Relaxed crystal structures

Ba3Ho2O5Cl2 (I4/mmm), relaxed in r2SCAN:
{"group": "I4/mmm", "cell": {"a": 4.403, "c": 24.867}, "sites": [["Ba", "2b", 0, 0, 0.5], ["Ba", "4e", 0, 0, 0.3386], ["Ho", "4e", 0, 0, 0.085], ["O", "2a", 0, 0, 0], ["O", "8g", 0, 0.5, 0.0961], ["Cl", "4e", 0, 0, 0.2049]]}

BaBiO2Cl (Cmcm), relaxed in r2SCAN:
{"group": "Cmcm", "cell": {"a": 5.918, "b": 13.069, "c": 5.713}, "sites": [["Ba", "4c", 0, 0.3815, 0.25], ["Bi", "4c", 0, 0.0756, 0.25], ["O", "8e", 0.2258, 0, 0], ["Cl", "4c", 0, 0.7464, 0.25]]}

Ca2CuO2Cl (R-3m), relaxed in r2SCAN:
{"group": "R-3m", "cell": {"a": 3.73, "c": 26.939}, "sites": [["Cu", "3a", 0, 0, 0], ["O", "6c", 0, 0, 0.0669], ["Ca", "6c", 0, 0, 0.2428], ["Cl", "3b", 0, 0, 0.5]]}

Sr2AuO2Cl (R-3m), relaxed in r2SCAN:
{"group": "R-3m", "cell": {"a": 4.043, "c": 28.191}, "sites": [["Au", "3a", 0, 0, 0], ["O", "6c", 0, 0, 0.0712], ["Sr", "6c", 0, 0, 0.2418], ["Cl", "3b", 0, 0, 0.5]]}

Ca2AuO2Cl (R-3m), relaxed in r2SCAN:
{"group": "R-3m", "cell": {"a": 3.758, "c": 27.779}, "sites": [["Au", "3a", 0, 0, 0], ["O", "6c", 0, 0, 0.0725], ["Ca", "6c", 0, 0, 0.2404], ["Cl", "3b", 0, 0, 0.5]]}

Ca2YAu2O4Cl (P-3m1), relaxed in r2SCAN:
{"group": "P-3m1", "cell": {"a": 3.669, "c": 15.317}, "sites": [["Y", "1a", 0, 0, 0], ["O", "2d", "1/3", "2/3", 0.0612], ["Au", "2d", "1/3", "2/3", 0.1929], ["O", "2d", "1/3", "2/3", 0.3244], ["Ca", "2d", "1/3", "2/3", 0.635], ["Cl", "1b", 0, 0, 0.5]]}

Mg2AuO2Cl (R-3m), relaxed in r2SCAN:
{"group": "R-3m", "cell": {"a": 3.313, "c": 27.468}, "sites": [["Au", "3a", 0, 0, 0], ["O", "6c", 0, 0, 0.0749], ["Mg", "6c", 0, 0, 0.2388], ["Cl", "3b", 0, 0, 0.5]]}

Li2AuSc2O4Cl (R-3m), relaxed in r2SCAN:
{"group": "R-3m", "cell": {"a": 3.21, "c": 42.165}, "sites": [["Au", "3a", 0, 0, 0], ["O", "6c", 0, 0, 0.0486], ["Sc", "6c", 0, 0, 0.4057], ["O", "6c", 0, 0, 0.2351], ["Li", "6c", 0, 0, 0.1302], ["Cl", "3b", 0, 0, 0.5]]}

Ca2AgO2Cl (R-3m), relaxed in r2SCAN:
{"group": "R-3m", "cell": {"a": 3.701, "c": 28.576}, "sites": [["Ag", "3a", 0, 0, 0], ["O", "6c", 0, 0, 0.0717], ["Ca", "6c", 0, 0, 0.2386], ["Cl", "3b", 0, 0, 0.5]]}
